Relaxed structures: Sr0.5Pb0.5ZrO3/PbZrO3 on Sr0.5Pb0.5ZrO3(001)

Each layer is strained to the substrate's lattice, and an alloy is one ordered cell. In a superlattice, the layers' middles were held while the interfaces relaxed.

Bulk Sr0.5Pb0.5ZrO3, strained in its (001) plane, started from a⁻a⁻c⁻ tilts (Sr0.5Pb0.5ZrO3), relaxed in r2SCAN:
{"group": "P2/c", "cell": {"a": 5.829, "b": 5.829, "c": 8.263, "beta": 90.47}, "sites": [["O", "2e", 0, 0.066, 0.75], ["O", "2f", 0.5, 0.4337, 0.75], ["O", "4g", 0.2133, 0.2873, 0.031], ["O", "4g", 0.2801, 0.2199, 0.4648], ["Pb", "2f", 0.5, 0.0002, 0.25], ["Sr", "2e", 0, 0.4998, 0.25], ["Zr", "2a", 0, 0, 0], ["Zr", "2b", 0.5, 0.5, 0]]}

Bulk PbZrO3, strained in its (001) plane, started from a⁻a⁻c⁻ tilts (PbZrO3), relaxed in r2SCAN:
{"group": "C2/c", "cell": {"a": 10.133, "b": 5.829, "c": 5.829, "beta": 124.73}, "sites": [["O", "4e", 0, 0.3047, 0.75], ["O", "8f", 0.2272, 0.0447, 0.6829], ["Pb", "4e", 0, 0.2597, 0.25], ["Zr", "4c", 0.25, 0.25, 0]]}

A superlattice of the two layers (72 O, 17 Pb, 7 Sr and 24 Zr atoms), relaxed in r2SCAN:
120
Lattice="5.829 0 0 0 5.829 0 0 0 49.5632" pbc="T T T"
Zr 2.92 2.956 -0.004
O 4.158 1.246 0.262
O 4.565 4.178 0.26
Pb 2.968 0.122 2.048
O 0.35 0.179 2.068
Pb 0.025 2.697 2.083
O 2.509 2.768 2.071
O 4.16 1.253 3.85
O 4.569 4.17 3.88
Zr 2.924 2.949 4.139
Zr 5.828 5.797 4.15
O 1.233 1.67 4.435
O 1.644 4.562 4.419
Pb 2.908 0.147 6.209
O 5.422 0.056 6.214
O 3.287 2.783 6.208
Pb 0.05 2.901 6.2
O 1.248 1.665 7.983
O 1.667 4.579 7.983
Zr 0 0 8.283
Zr 2.914 2.914 8.283
O 4.162 1.25 8.584
O 4.581 4.164 8.584
O 0.402 0.051 10.354
Pb 5.799 2.831 10.354
O 2.512 2.965 10.354
Pb 2.945 5.745 10.354
O 4.162 1.25 12.125
O 4.581 4.164 12.125
Zr 0 0 12.425
Zr 2.914 2.914 12.425
O 1.248 1.665 12.725
O 1.667 4.579 12.725
Pb 2.884 0.084 14.496
O 3.317 2.864 14.496
Pb 0.03 2.998 14.496
O 5.427 5.778 14.496
O 1.304 1.601 16.255
O 1.612 4.515 16.258
Zr 5.827 0.042 16.553
Zr 2.914 2.954 16.553
O 4.164 1.236 16.815
O 4.583 4.15 16.814
O 2.63 2.751 18.648
Pb 5.773 3.172 18.643
O 0.295 5.666 18.65
Pb 2.961 0.261 18.662
O 4.147 1.204 20.522
O 4.61 4.121 20.494
Zr 0.009 0.062 20.738
Zr 2.904 2.968 20.743
O 1.345 1.564 21.045
O 1.627 4.523 21.055
Sr 2.882 0.174 22.797
O 3.333 2.838 22.784
Pb 5.819 3.171 22.773
O 5.416 5.663 22.79
O 1.335 1.577 24.539
O 1.651 4.552 24.542
Zr 2.901 2.919 24.844
Zr 0 0.06 24.851
O 4.146 1.219 25.103
O 4.554 4.185 25.155
O 2.551 3.022 26.907
Pb 5.784 3.087 26.9
O 0.401 5.687 26.909
Sr 2.933 5.705 26.901
O 4.538 4.195 28.641
O 4.134 1.218 28.708
Zr 5.818 0.044 28.976
Zr 2.91 2.919 28.971
O 1.309 1.596 29.302
O 1.641 4.55 29.277
Sr 2.881 0.153 31.022
O 3.341 2.854 31.027
Pb 0.044 3.072 31.017
O 5.402 5.702 31.024
O 1.281 1.635 32.726
O 1.68 4.592 32.805
Zr 0 0 33.081
Zr 2.914 2.914 33.081
O 4.149 1.237 33.356
O 4.548 4.194 33.435
O 0.421 0.078 35.141
Pb 5.778 2.826 35.141
O 2.499 2.981 35.141
Sr 2.943 5.676 35.141
O 4.548 4.194 36.847
O 4.149 1.237 36.925
Zr 0 0 37.201
Zr 2.914 2.914 37.201
O 1.68 4.592 37.477
O 1.281 1.635 37.556
Sr 2.886 0.153 39.262
O 3.33 2.848 39.262
Pb 0.051 3.003 39.262
O 5.408 5.751 39.262
O 1.275 1.646 40.972
O 1.68 4.601 41.046
Zr 2.919 2.921 41.322
Zr 5.828 5.815 41.313
O 4.162 1.255 41.604
O 4.533 4.215 41.671
O 0.426 0.143 43.379
Pb 5.797 2.722 43.383
O 2.488 2.978 43.378
Sr 2.952 5.684 43.382
O 4.187 1.281 45.133
O 4.519 4.236 45.108
Zr 2.92 2.918 45.432
Zr 0.012 5.784 45.43
O 1.697 4.616 45.702
O 1.291 1.639 45.755
O 5.431 0.136 47.497
Sr 2.896 0.16 47.494
Pb 0.039 2.762 47.506
O 3.278 2.793 47.505
O 1.273 1.639 49.246
O 1.675 4.588 49.267
Zr 0.006 5.775 49.55
